Relaxed point defects in Zn3SeS2 (Cc)

Each is one defect in a periodic cell, named by the atoms that it adds and removes. Nearby atoms may have rearranged, and its site needn't be the most stable one. Unless it was free, the lattice is the bulk crystal's, which may come from another functional.

Zn in place of one Se atom (S16Se7Zn25, charge -4), relaxed in r2SCAN:
48
Lattice="-5.591 5.815 6.3269 -5.591 -5.815 6.3269 7.8334 5.815 6.3268" pbc="T T T"
Zn -1.092 -0.9 3.096
Zn -1.019 2.843 3.122
S -2.167 0.975 4.004
S 1.122 2.95 4.119
Zn -5.384 3.049 6.389
Zn 1.1 3.008 6.4
Zn 4.521 4.704 6.4
Zn -5.408 -1.183 6.453
Zn -2.593 0.963 6.493
Zn -2.273 5.539 6.624
S -3.217 -1.233 7.115
Se -0.101 0.999 7.107
S -3.213 3.163 7.12
S 6.694 4.823 7.068
S 3.374 2.844 7.152
S 0.098 4.894 7.219
Zn -3.425 -1.07 9.416
Zn -3.326 2.902 9.412
Zn 0.005 1.05 9.506
Zn 3.507 2.793 9.501
Zn 0.035 4.865 9.519
Zn -3.056 6.838 9.484
Zn 0.14 8.637 9.535
Zn -6.593 1.014 9.562
Zn 3.49 6.861 9.586
S 2.217 0.956 10.158
S -7.703 2.964 10.171
Se -7.732 -0.985 10.312
Se -1.087 -1.004 10.288
S -4.357 0.955 10.303
S -1.101 2.956 10.3
Se 2.361 4.8 10.316
S 2.351 8.767 10.333
Se -4.426 4.845 10.381
S -0.904 6.777 10.469
Zn 2.285 0.934 12.536
Zn -7.549 2.344 12.566
Zn -4.455 0.951 12.67
Zn -1.114 3.052 12.65
Zn -4.45 4.837 12.773
Zn -0.99 6.8 12.78
S 1.018 2.911 13.411
Se -2.145 0.968 13.464
S -2.203 4.927 13.475
Se 1.351 6.773 13.459
S -5.381 2.896 13.551
Zn -9.297 1.407 13.702
Zn -2.167 4.876 15.826

Zn in place of one Se atom (S16Se7Zn25, charge -2), relaxed in r2SCAN:
48
Lattice="-5.591 5.815 6.3269 -5.591 -5.815 6.3269 7.8334 5.815 6.3268" pbc="T T T"
Zn -1.11 -1.008 3.197
Zn -1.013 2.934 3.235
S -2.169 0.987 3.949
S 1.207 2.878 3.899
Zn 1.226 2.952 6.202
Zn -2.293 0.958 6.266
Zn -5.515 3.024 6.391
Zn 4.509 4.753 6.407
Zn -5.526 -1.059 6.474
Se 0.009 0.995 7.046
Zn -2.215 4.792 6.964
Zn -2.262 -2.9 7.054
S 3.392 2.868 7.149
S 6.678 4.845 7.149
S -3.343 -0.85 7.223
S -3.342 2.776 7.204
S 0.17 4.792 7.158
Zn -2.527 6.673 8.775
Zn -0.037 1.072 9.461
Zn 3.525 2.814 9.528
Zn -3.355 2.877 9.548
Zn 0.112 4.819 9.5
Zn 0.197 8.713 9.501
Zn -3.459 -0.948 9.56
Zn 3.456 6.883 9.597
Zn -6.688 1.074 9.683
S 2.155 1.004 10.129
Se -4.335 4.994 10.177
Se -1.086 -0.974 10.291
S -1.096 2.97 10.305
S -0.844 6.789 10.349
S -4.448 0.997 10.391
Se 2.382 4.819 10.353
S 2.36 8.802 10.359
Se -7.794 -0.935 10.512
S -7.777 2.954 10.456
Zn 2.105 0.986 12.513
Zn -4.358 4.837 12.602
Zn -4.523 0.987 12.723
Zn -1.066 3.016 12.659
Zn -1.102 6.796 12.682
Zn -9.116 0.944 12.996
Se -2.19 0.996 13.484
S 1.083 2.917 13.498
S -5.445 2.982 13.493
S -2.178 4.889 13.478
Se 1.176 6.811 13.547
Zn -2.197 4.929 15.857

Zn in place of one Se atom (S16Se7Zn25, charge +2), relaxed in r2SCAN:
48
Lattice="-5.591 5.815 6.3269 -5.591 -5.815 6.3269 7.8334 5.815 6.3268" pbc="T T T"
Zn -1.157 -0.921 3.151
Zn -1.039 2.847 3.177
S -2.181 0.989 3.979
S 1.173 2.988 3.966
Zn -1.92 -2.446 6.176
Zn -2.226 0.964 6.313
Zn -5.508 2.951 6.289
Zn 1.235 3.002 6.341
Zn -1.985 4.554 6.287
Zn -5.505 -1.014 6.37
Zn 4.532 4.788 6.383
S -3.3 -0.951 7.148
Se 0.079 0.998 7.111
S 3.428 2.903 7.137
S 0.087 4.889 7.142
S 6.796 4.852 7.132
S -3.305 2.882 7.152
Zn -3.817 5.949 7.534
Zn -3.305 -0.927 9.493
Zn 0.1 1.078 9.537
Zn -3.204 2.823 9.508
Zn 3.44 2.887 9.478
Zn 0.012 4.849 9.491
Zn 0.104 8.694 9.502
Zn -6.569 1.072 9.566
Zn 3.441 6.882 9.556
Zn -3.23 6.92 9.914
Se -7.767 -0.932 10.279
Se -1.02 -0.949 10.289
S -4.379 0.981 10.295
S 2.329 0.989 10.275
S -7.769 2.942 10.292
S -1.033 2.954 10.313
Se -4.404 4.84 10.274
Se 2.31 4.86 10.285
S -1.015 6.798 10.298
S 2.299 8.767 10.294
Zn 1.93 1.009 12.507
Zn -4.44 0.979 12.618
Zn -1.025 3 12.657
Zn -1.102 6.801 12.669
Zn -4.351 4.786 12.777
Se -2.156 1.002 13.458
S -5.523 2.876 13.468
S 1.2 2.919 13.486
S -2.15 4.871 13.464
Se 1.193 6.807 13.472
Zn -2.248 4.848 15.804

Zn in place of one Se atom (S16Se7Zn25, charge -3, atomic moments summing to 0.5 μB), relaxed in r2SCAN:
48
Lattice="-5.591 5.815 6.3269 -5.591 -5.815 6.3269 7.8334 5.815 6.3268" pbc="T T T"
Zn -1.117 -1 3.147
Zn -1.02 2.908 3.169
S 1.178 2.884 3.938
S -2.171 0.979 3.952
Zn 1.209 2.956 6.23
Zn -2.313 0.982 6.282
Zn -5.487 3.036 6.401
Zn 4.501 4.741 6.411
Zn -5.484 -1.089 6.469
Zn -2.162 -2.956 7.045
Zn -2.171 4.919 6.979
Se 0.001 0.994 7.066
S 3.388 2.852 7.145
S 6.675 4.85 7.116
S -3.301 -0.878 7.206
S -3.311 2.836 7.198
S 0.199 4.801 7.197
Zn -2.807 6.801 8.83
Zn -3.471 -0.969 9.533
Zn -0.021 1.06 9.484
Zn 3.502 2.785 9.522
Zn -3.364 2.878 9.535
Zn 0.068 4.858 9.529
Zn 3.456 6.876 9.597
Zn 0.169 8.675 9.563
Zn -6.702 1.058 9.673
S 2.159 0.978 10.152
Se -4.381 4.952 10.24
Se -1.106 -0.976 10.299
S -7.776 2.976 10.336
S -1.106 2.962 10.301
Se 2.366 4.815 10.349
Se -7.771 -0.989 10.421
S -4.447 0.986 10.385
S -0.918 6.787 10.367
S 2.354 8.787 10.368
Zn 2.189 0.983 12.611
Zn -4.372 4.824 12.643
Zn -4.519 0.978 12.72
Zn -1.081 3.032 12.65
Zn -1.062 6.797 12.683
Zn -9.004 0.999 12.871
Se -2.175 0.996 13.478
S 1.068 2.915 13.457
S -2.177 4.905 13.479
Se 1.224 6.797 13.527
S -5.385 2.962 13.561
Zn -2.192 4.918 15.856

Zn in place of one Se atom (S32Se15Zn49), relaxed in r2SCAN:
96
Lattice="4.4698 0 -12.6538 -13.4244 0 0.0001 -6.7122 11.6299 0" pbc="T T T"
Zn -2.268 0.945 -12.652
Zn 1.303 2.91 -12.645
Zn -8.848 4.73 -12.571
Zn -2.07 4.77 -12.565
Zn -5.613 6.802 -12.642
Zn -5.578 10.556 -12.585
Zn -6.74 0.823 -11.897
S -9.873 2.739 -11.873
Zn -5.485 2.954 -11.944
S -13.413 8.567 -11.853
S -10.179 10.693 -11.885
Se 0.051 0.971 -11.837
S -3.179 2.899 -11.754
S 0.151 4.802 -11.84
S -6.675 4.93 -11.75
Se -9.997 6.778 -11.839
Se -3.304 6.753 -11.839
S -6.73 8.691 -11.824
S -3.376 10.56 -11.849
Zn -6.252 1.643 -9.651
Zn -9.912 2.826 -9.52
Zn 0.076 4.908 -9.5
Zn -6.589 8.709 -9.477
Zn -13.328 8.75 -9.491
Zn -10.089 10.686 -9.539
Zn -3.257 10.694 -9.495
Zn 0.144 1.062 -9.406
Zn -3.101 2.878 -9.412
Zn -6.731 4.99 -9.412
Zn -9.959 6.887 -9.404
Zn -3.234 6.869 -9.411
Se -14.327 10.896 -8.889
S 2.353 0.976 -8.675
Se -11.054 4.831 -8.675
Se -4.382 4.846 -8.666
S -1.011 6.83 -8.705
S -11.122 8.776 -8.679
S -4.369 8.78 -8.707
Se -7.778 10.687 -8.712
S -4.282 1.025 -8.63
S -0.931 2.985 -8.629
S -7.754 3.057 -8.603
S -7.768 6.881 -8.599
Zn -14.504 6.796 -6.37
Zn -4.339 8.805 -6.371
Zn -14.402 10.677 -6.426
Zn -11.15 0.985 -6.327
Zn -4.453 0.988 -6.307
Zn -7.72 3.016 -6.259
Zn -0.947 3.006 -6.29
Zn -7.824 6.783 -6.25
Zn -11.071 8.815 -6.33
Zn -7.731 10.59 -6.279
Zn -11.048 4.771 -6.235
Zn -4.354 4.78 -6.239
S -15.54 8.753 -5.623
S -5.513 10.665 -5.577
Se -8.856 1.004 -5.491
Se -2.141 1.005 -5.545
S -12.184 2.889 -5.456
S -5.507 2.898 -5.48
S -2.133 4.871 -5.522
Se -12.214 6.81 -5.521
Se -5.494 6.818 -5.516
S -8.882 8.718 -5.494
S -12.234 10.686 -5.544
S -8.873 4.856 -5.395
Zn -15.52 8.63 -3.275
Zn -2.197 4.841 -3.188
Zn -8.855 8.639 -3.153
Zn -5.605 10.635 -3.245
Zn -12.322 10.671 -3.201
Zn -2.172 1.034 -3.134
Zn -12.111 2.826 -3.091
Zn -5.465 2.834 -3.135
Zn -5.484 6.849 -3.087
Zn -12.198 6.859 -3.08
Zn -8.871 1.1 -3.035
Zn -8.991 4.763 -3.017
S 0.053 0.933 -2.459
Se -16.713 10.611 -2.483
S -3.257 6.779 -2.394
S -6.649 8.739 -2.362
S -13.366 8.753 -2.361
Se -10.019 10.638 -2.365
S -6.641 0.966 -2.34
S -3.259 2.932 -2.341
Se -13.329 4.817 -2.344
Se -6.631 4.822 -2.333
S -10 6.772 -2.319
S -10.018 2.868 -2.063
Zn -13.462 0.691 -0.183
Zn -16.743 6.717 -0.054
Zn -16.874 10.392 -0.117
Zn -6.648 8.734 -0.016
Zn -13.399 8.818 -0.003

Zn in place of one Se atom (S32Se15Zn49, charge -1, atomic moments summing to 0.5 μB), relaxed in r2SCAN:
96
Lattice="4.4698 0 -12.6538 -13.4244 0 0.0001 -6.7122 11.6299 0" pbc="T T T"
Zn -2.152 8.784 -12.651
Zn -2.265 0.938 -12.648
Zn 1.206 2.957 -12.643
Zn -8.874 4.732 -12.564
Zn -2.127 4.774 -12.564
Zn -5.602 6.776 -12.644
Zn -12.255 10.479 -12.63
Zn -5.573 10.552 -12.577
Zn -6.772 0.747 -11.956
S -10.03 2.847 -11.855
Zn -5.551 2.886 -11.875
S -13.381 8.582 -11.87
S -10.012 10.629 -11.86
S -3.382 10.603 -11.866
Se 0.043 0.97 -11.835
S -3.208 2.886 -11.77
S 0.079 4.828 -11.827
S -6.691 4.922 -11.765
Se -10.009 6.778 -11.838
Se -3.302 6.785 -11.836
S -6.685 8.665 -11.814
Zn -6.265 1.619 -9.731
Zn -9.943 2.829 -9.522
Zn 0.055 4.902 -9.485
Zn -6.582 8.687 -9.469
Zn -13.343 8.75 -9.531
Zn -10.065 10.681 -9.531
Zn -3.273 10.692 -9.53
Zn 0.132 1.053 -9.405
Zn -3.135 2.859 -9.428
Zn -6.757 4.96 -9.432
Zn -9.971 6.889 -9.406
Zn -3.247 6.869 -9.405
Se -14.346 10.877 -8.883
S 2.338 0.969 -8.668
Se -11.076 4.84 -8.665
Se -4.401 4.842 -8.667
S -1.023 6.831 -8.697
S -11.134 8.776 -8.683
S -4.373 8.78 -8.681
Se -7.759 10.669 -8.678
S -4.301 1.002 -8.636
S -7.78 3.033 -8.62
S -0.958 2.974 -8.63
S -7.777 6.863 -8.6
Zn -14.518 6.793 -6.366
Zn -14.415 10.662 -6.432
Zn -11.156 0.974 -6.319
Zn -4.463 0.977 -6.316
Zn -7.74 3.002 -6.29
Zn -0.973 2.99 -6.289
Zn -7.84 6.767 -6.252
Zn -11.082 8.81 -6.338
Zn -4.352 8.81 -6.337
Zn -11.068 4.765 -6.232
Zn -4.363 4.772 -6.237
Zn -7.728 10.588 -6.245
S -15.551 8.742 -5.606
Se -8.863 0.991 -5.489
Se -2.163 0.995 -5.523
S -12.206 2.881 -5.46
S -5.526 2.889 -5.49
S -2.145 4.864 -5.511
Se -12.223 6.804 -5.518
Se -5.51 6.81 -5.51
S -8.894 8.707 -5.489
S -12.246 10.677 -5.538
S -5.517 10.665 -5.525
S -8.889 4.843 -5.405
Zn -15.539 8.633 -3.251
Zn -2.217 4.828 -3.164
Zn -12.334 10.655 -3.195
Zn -5.605 10.653 -3.172
Zn -2.18 1.028 -3.101
Zn -12.145 2.792 -3.089
Zn -5.505 2.829 -3.144
Zn -12.205 6.844 -3.079
Zn -5.495 6.847 -3.078
Zn -8.86 8.633 -3.145
Zn -8.896 1.057 -3.023
Zn -9.017 4.733 -3.025
S 0.016 0.939 -2.415
S -3.269 6.767 -2.384
S -13.368 8.729 -2.357
Se -16.71 10.58 -2.42
Se -10.037 10.626 -2.359
S -6.654 0.953 -2.342
S -3.303 2.925 -2.342
Se -13.344 4.807 -2.344
Se -6.658 4.821 -2.335
S -10.005 6.756 -2.326
S -6.659 8.73 -2.348
S -10.041 2.849 -2.088
Zn -13.452 0.87 -0.066
Zn -16.762 6.72 -0.04
Zn -13.336 8.77 0.001

Zn in place of one Se atom (S32Se15Zn49, charge +1, atomic moments summing to 0.5 μB), relaxed in r2SCAN:
96
Lattice="4.4698 0 -12.6538 -13.4244 0 0.0001 -6.7122 11.6299 0" pbc="T T T"
Zn 1.194 2.964 -12.65
Zn -5.538 3.115 -12.615
Zn -8.857 4.802 -12.583
Zn -2.146 4.755 -12.575
Zn -12.25 10.396 -12.55
Zn -5.532 10.586 -12.574
Zn -6.496 0.945 -11.95
Se 0.039 0.98 -11.836
S -9.993 2.886 -11.819
S -3.328 2.878 -11.836
S 0.059 4.818 -11.825
S -6.673 4.947 -11.817
Se -10.018 6.805 -11.837
Se -3.301 6.783 -11.835
S -13.401 8.568 -11.817
S -6.668 8.71 -11.823
S -3.285 10.635 -11.824
S -10.036 10.655 -11.845
Zn -9.997 2.828 -9.464
Zn -3.25 2.871 -9.497
Zn -6.7 4.898 -9.486
Zn -0.009 4.85 -9.482
Zn -13.309 8.604 -9.482
Zn -6.62 8.659 -9.478
Zn -10.069 10.631 -9.51
Zn -3.385 10.678 -9.47
Zn 0.072 1.051 -9.405
Zn -9.972 6.859 -9.405
Zn -3.261 6.87 -9.405
Zn -6.605 1.058 -9.12
S -4.38 0.965 -8.692
S 2.285 0.966 -8.662
S -1.068 2.94 -8.663
S -7.775 2.958 -8.69
Se -11.126 4.831 -8.673
Se -4.41 4.841 -8.67
S -7.771 6.795 -8.658
S -1.06 6.772 -8.657
S -11.131 8.743 -8.665
S -4.417 8.756 -8.667
Se -14.472 10.636 -8.721
Se -7.78 10.65 -8.675
Zn -11.196 0.963 -6.313
Zn -4.46 0.965 -6.311
Zn -7.73 2.992 -6.307
Zn -1.015 2.995 -6.317
Zn -14.55 6.779 -6.318
Zn -7.836 6.785 -6.318
Zn -11.094 8.792 -6.318
Zn -4.377 8.794 -6.318
Zn -11.091 4.77 -6.24
Zn -4.378 4.769 -6.239
Zn -14.444 10.589 -6.247
Zn -7.737 10.573 -6.244
Se -8.883 0.987 -5.514
Se -2.16 0.987 -5.521
S -12.244 2.882 -5.496
S -5.531 2.876 -5.507
S -8.881 4.85 -5.504
S -2.173 4.851 -5.504
Se -12.244 6.799 -5.514
Se -5.529 6.799 -5.515
S -15.599 8.708 -5.51
S -8.898 8.696 -5.504
S -12.238 10.672 -5.515
S -5.528 10.662 -5.504
Zn -5.497 2.829 -3.155
Zn -12.182 2.876 -3.155
Zn -2.243 4.849 -3.166
Zn -8.946 4.858 -3.158
Zn -15.559 8.653 -3.159
Zn -8.856 8.651 -3.163
Zn -5.574 10.629 -3.167
Zn -12.314 10.674 -3.166
Zn -2.153 1.05 -3.097
Zn -8.853 1.055 -3.076
Zn -5.496 6.849 -3.086
Zn -12.209 6.878 -3.086
S 0.099 0.964 -2.356
Se -13.36 4.846 -2.352
S -10.002 6.786 -2.351
S -3.285 6.778 -2.359
S -6.654 8.739 -2.351
Se -10.003 10.653 -2.35
S -6.65 0.964 -2.342
S -10.002 2.942 -2.314
S -3.294 2.931 -2.339
Se -6.644 4.823 -2.348
S -13.367 8.76 -2.344
Se -16.713 10.651 -2.32
Zn -13.754 0.946 -0.123
Zn -6.74 0.96 -0.005
Zn -16.773 6.709 -0.031
Zn -10.059 6.83 -0.019
Zn -6.612 8.749 -0.02
Zn -13.33 8.793 -0.002
